Relaxed point defects in Gd3AlO6 (Cmc21)

Each is one defect in a periodic cell, named by the atoms that it adds and removes. Nearby atoms may have rearranged, and its site needn't be the most stable one. Unless it was free, the lattice is the bulk crystal's, which may come from another functional.

One interstitial Cu atom (Al8CuGd24O48, net moment 57 μB), relaxed in r2SCAN with the lattice free:
81
Lattice="-9.0152 -0.0456 -5.4121 18.0526 0.1032 -0.0366 -0.0651 -11.2357 0.0125" pbc="T T T"
Gd 8.988 -10.021 -5.43
Gd -4.547 -4.482 -5.399
Gd 4.48 -4.446 -5.432
Gd -7.31 -6.863 -5.171
Gd -1.764 -6.837 -5.19
Gd 1.722 -6.809 -5.18
Gd 7.271 -6.781 -5.18
Gd -6.265 -1.249 -5.17
Gd 2.798 -1.188 -5.239
Gd -2.798 -1.168 -5.139
Gd 6.226 -1.13 -5.1
Al -4.545 -9.078 -4.968
Al 4.522 -9.028 -4.994
Al -0.018 -3.44 -4.972
Al 8.99 -3.387 -5
O -4.541 -10.735 -4.316
O 4.566 -10.672 -4.304
O -0.021 -5.093 -4.304
O 8.995 -5.047 -4.347
O -5.905 -8.342 -4.099
O -3.169 -8.335 -4.121
O 3.154 -8.282 -4.127
O 5.87 -8.253 -4.121
O -1.371 -2.701 -4.072
O 1.36 -2.678 -4.139
O 7.624 -2.642 -4.119
O 10.342 -2.625 -4.136
O 1.522 -11.023 -3.958
O -0.013 -7.999 -4.024
O 9.016 -7.971 -4.042
O -4.68 -2.508 -4.046
O 4.506 -2.372 -4.017
O -1.312 -10.987 -3.935
O 7.549 -11.015 -3.935
O 10.421 -11.02 -3.944
O -5.986 -5.509 -3.918
O -3.089 -5.492 -3.92
O 3.046 -5.436 -3.938
O 5.937 -5.416 -3.942
Gd 0.23 -1.116 -2.761
Gd 4.498 -6.749 -2.717
Gd 13.509 -6.732 -2.728
Gd 9.029 -1.12 -2.711
Gd -2.799 -10.089 -2.518
Gd 2.793 -9.996 -2.459
Gd 6.229 -9.987 -2.459
Gd 11.757 -9.993 -2.477
Gd -1.718 -4.546 -2.454
Gd 1.718 -4.421 -2.468
Gd 7.247 -4.369 -2.467
Gd 10.719 -4.39 -2.498
Cu -2.303 -1.656 -2.418
Al -0.03 -7.825 -2.264
Al 9.015 -7.736 -2.288
Al 4.487 -2.149 -2.26
Al 13.421 -2.111 -2.33
O -0.067 -6.164 -1.611
O 8.995 -6.083 -1.627
O 4.493 -0.49 -1.614
O 13.302 -0.48 -1.572
O -1.371 -8.609 -1.393
O 1.353 -8.532 -1.399
O 7.652 -8.496 -1.429
O 10.382 -8.474 -1.424
O 3.096 -2.9 -1.439
O 5.831 -2.908 -1.375
O 12.107 -2.917 -1.431
O 14.8 -2.925 -1.4
O 4.5 -8.791 -1.308
O 13.531 -8.79 -1.339
O -0.021 -3.241 -1.311
O 8.983 -3.175 -1.312
O 10.437 -0.11 -1.255
O 3.031 -5.769 -1.224
O 5.929 -5.752 -1.23
O 12.063 -5.744 -1.241
O 14.956 -5.74 -1.243
O -1.403 -0.275 -1.203
O 1.487 -0.101 -1.237
O 7.567 -0.116 -1.223
Gd 9.001 -9.998 -0.028
